Relaxed point defects in SrLaCrO4 (I4mm)

Each is one defect in a periodic cell, named by the atoms that it adds and removes. Nearby atoms may have rearranged, and its site needn't be the most stable one. Unless it was free, the lattice is the bulk crystal's, which may come from another functional.

One O vacancy (Cr12La12O47Sr12), relaxed in r2SCAN+U:
83
Lattice="7.7423 -7.7423 0 9.6785 1.9362 6.2078 -19.357 -3.8724 0" pbc="T T T"
Sr -7.762 -7.767 0.041
Sr -11.619 -7.691 0.003
Sr -3.865 -7.739 0.032
Sr -0.006 -7.747 0.032
Sr 3.891 -7.719 0.041
Sr -15.51 -3.852 0.041
Sr -11.619 -3.867 0.037
Sr -7.743 -3.881 0.035
Sr -3.871 -3.862 0.035
Sr 0.005 -3.876 0.036
Sr 3.896 -3.891 0.04
Sr 0.006 -0.052 0.003
Cr -9.804 -9.681 1.751
Cr -5.816 -9.673 1.762
O -3.87 -9.682 1.815
O -9.762 -7.744 1.827
O -1.935 -7.743 1.821
O 5.891 -7.742 1.827
Cr -13.545 -5.799 1.753
Cr -9.691 -5.808 1.757
O -7.748 -5.834 1.819
Cr -5.807 -5.813 1.75
Cr -1.939 -5.8 1.756
O -0.001 -5.803 1.815
Cr 1.945 -5.812 1.762
Cr 5.933 -5.805 1.751
O -13.575 -3.865 1.827
O -5.807 -3.872 1.821
O 1.962 -3.879 1.827
Cr -9.675 -1.943 1.756
Cr -5.806 -1.93 1.75
O -3.865 -1.909 1.819
Cr -1.922 -1.935 1.758
Cr 1.932 -1.944 1.753
O 3.872 -1.935 1.818
O -7.752 -9.671 1.912
O -5.808 -7.742 1.858
O 1.936 -7.743 1.859
O -3.875 -5.809 1.862
O 3.881 -5.815 1.913
O -11.618 -5.748 1.862
O -9.658 -3.875 1.865
O -1.955 -3.868 1.866
O 5.875 -3.864 1.853
O 0.005 -1.995 1.863
O -7.738 -1.935 1.862
O 1.869 -0.007 1.854
La -3.855 -7.753 3.537
La 3.884 -7.752 3.525
La -7.755 -7.734 3.525
La -0.016 -7.733 3.537
La -7.732 -3.89 3.537
La -3.882 -3.853 3.537
La 0.012 -3.895 3.537
La 3.877 -3.86 3.525
La -11.625 -3.848 3.537
La 3.867 -0.01 3.525
La 7.745 -3.848 3.582
La -0.002 -0.023 3.582
O -5.756 -9.691 3.815
O -1.962 -9.668 3.797
O -9.644 -5.833 3.81
O -5.839 -5.793 3.808
O -1.908 -5.818 3.797
O 1.886 -5.794 3.815
O 6.017 -5.82 3.798
O 9.471 -5.793 3.798
O -5.774 -1.951 3.808
O 1.977 -1.965 3.807
O -1.968 -1.91 3.81
O 5.769 -1.906 3.807
O -0.065 -7.759 5.893
O -3.805 -7.727 5.894
O 3.839 -7.716 5.891
O -7.756 -3.865 5.895
O -3.857 -3.878 5.895
O -0.021 -3.857 5.899
O 3.893 -3.898 5.888
O 11.647 -3.897 5.891
O 7.725 -3.83 5.919
O 0.019 -0.041 5.919
O 3.851 0.027 5.888
O 7.765 -0.014 5.898
